Relaxed surfaces of ScO6Ti8 (P-3m1)

Miller indices refer to the conventional cell with roughly a = 3.0 Å, c = 21.8 Å. A slab's termination, or an adsorbate's site, needn't be the most stable one. Unless it was free, the lattice is the bulk crystal's, which may come from another functional.

A (0001) slab (12 O, 2 Sc and 16 Ti atoms, net moment 0.7 μB), relaxed in r2SCAN with the first 18 atoms held:
30
Lattice="2.9915 0 0 0 5.1789 0 0 0 36.9838" pbc="T T F"
O 1.496 0.911 12.257
O 0 3.501 12.257
Sc 0 0.047 13.559
Sc 1.496 2.637 13.559
O 0 1.773 14.861
O 1.496 4.362 14.861
Ti 1.496 0.907 16.17
Ti 0 3.497 16.17
Ti 0 0.053 18.416
Ti 1.496 2.643 18.416
O 0 1.77 19.668
O 1.496 4.359 19.668
Ti 1.496 0.921 20.935
Ti 0 3.51 20.935
O 0 0.073 22.21
O 1.496 2.662 22.21
Ti 0 1.79 23.485
Ti 1.496 4.379 23.485
O 1.496 1.006 7.742
Ti 0 0.133 8.593
Ti 1.496 2.613 8.777
Ti 0 1.765 10.939
Ti 1.496 4.364 10.917
Ti 1.496 0.932 25.705
Ti 0 3.523 25.7
O 0 0.062 27.021
O 1.496 2.693 26.956
Ti 0 1.879 28.238
Ti 1.496 4.653 28.434
O 0 3.527 29.163

A (0001) slab (12 O, 2 Sc and 16 Ti atoms), relaxed in r2SCAN with the first 14 atoms held:
30
Lattice="2.9915 0 0 0 5.1789 0 0 0 34.7519" pbc="T T F"
Ti 0 0.041 12.52
Ti 1.496 2.63 12.52
Ti 0 1.777 14.766
Ti 1.496 4.366 14.766
O 1.496 0.911 16.074
O 0 3.501 16.074
Sc 0 0.047 17.376
Sc 1.496 2.637 17.376
O 0 1.773 18.678
O 1.496 4.362 18.678
Ti 1.496 0.907 19.986
Ti 0 3.497 19.986
Ti 0 0.053 22.232
Ti 1.496 2.643 22.232
Ti 1.496 0.884 7.511
Ti 0 3.473 7.511
O 0 0.047 8.77
O 1.496 2.636 8.77
Ti 0 1.779 9.995
Ti 1.496 4.368 9.995
O 1.496 0.92 11.255
O 0 3.509 11.255
O 0 1.764 23.496
O 1.496 4.354 23.496
Ti 1.496 0.905 24.757
Ti 0 3.495 24.757
O 0 0.047 25.982
O 1.496 2.637 25.982
Ti 0 1.8 27.241
Ti 1.496 4.39 27.241

A (01-12) slab (36 O, 6 Sc and 48 Ti atoms, net moment 2.4 μB), relaxed in r2SCAN with the first 36 atoms held:
90
Lattice="2.9915 0 0 0 22.6722 0 0 0 29.4868" pbc="T T F"
O 1.496 3.808 11.948
O 1.496 11.351 11.94
O 1.496 18.87 11.939
Ti 0 5.279 12.494
Ti 0 12.79 12.501
Ti 0 20.288 12.506
Ti 1.496 7.659 12.818
Ti 1.496 15.157 12.823
Ti 1.496 22.669 12.829
O 0 1.467 13.376
O 0 9.077 13.385
O 0 16.596 13.384
Sc 1.496 2.931 13.923
Ti 1.496 10.504 13.925
Ti 1.496 18.03 13.921
O 0 4.394 14.47
O 0 11.937 14.463
O 0 19.456 14.461
Ti 1.496 5.865 15.017
Ti 1.496 13.377 15.023
Ti 1.496 20.874 15.028
Ti 0 8.246 15.34
Ti 0 15.743 15.345
Ti 0 0.583 15.352
O 1.496 2.053 15.898
O 1.496 9.663 15.907
O 1.496 17.183 15.906
Sc 0 3.517 16.445
Ti 0 11.09 16.447
Ti 0 18.616 16.444
O 1.496 4.98 16.992
O 1.496 12.523 16.985
O 1.496 20.042 16.984
Ti 0 6.451 17.539
Ti 0 13.963 17.546
Ti 0 21.46 17.551
Ti 0 4.24 7.554
Ti 0 11.663 7.611
Ti 0 19.122 7.61
Ti 1.496 6.566 7.918
Ti 1.496 14.019 7.927
Ti 1.496 21.442 7.896
O 0 0.24 8.219
O 0 7.946 8.226
O 0 15.431 8.265
Sc 1.496 1.738 8.577
Ti 1.496 16.858 8.726
Ti 1.496 9.277 8.871
O 0 3.194 9.391
O 0 10.753 9.426
O 0 18.221 9.468
Ti 1.496 4.679 9.993
Ti 1.496 12.213 10.029
Ti 1.496 19.686 10.021
Ti 0 7.092 10.315
Ti 0 14.604 10.34
Ti 0 22.086 10.316
O 1.496 0.917 10.721
O 1.496 16.059 10.803
O 1.496 8.518 10.869
Sc 0 2.337 11.334
Ti 0 9.935 11.37
Ti 0 17.437 11.434
Ti 1.496 8.792 17.832
Ti 1.496 16.301 17.832
Ti 1.496 1.179 17.864
O 0 2.658 18.39
O 0 10.268 18.369
O 0 17.783 18.367
Sc 1.496 4.092 19.019
Ti 1.496 11.628 19.078
Ti 1.496 19.158 19.073
O 0 13.137 19.439
O 0 20.675 19.449
O 0 5.556 19.591
Ti 1.496 7.123 20.136
Ti 1.496 14.636 20.133
Ti 1.496 22.159 20.18
Ti 0 1.898 20.329
Ti 0 9.592 20.28
Ti 0 17.092 20.278
O 1.496 3.315 21.091
O 1.496 10.793 21.144
O 1.496 18.307 21.131
Ti 0 12.289 21.244
Ti 0 19.796 21.239
Sc 0 4.846 21.579
O 1.496 13.45 21.749
O 1.496 20.962 21.768
O 1.496 6.07 21.898
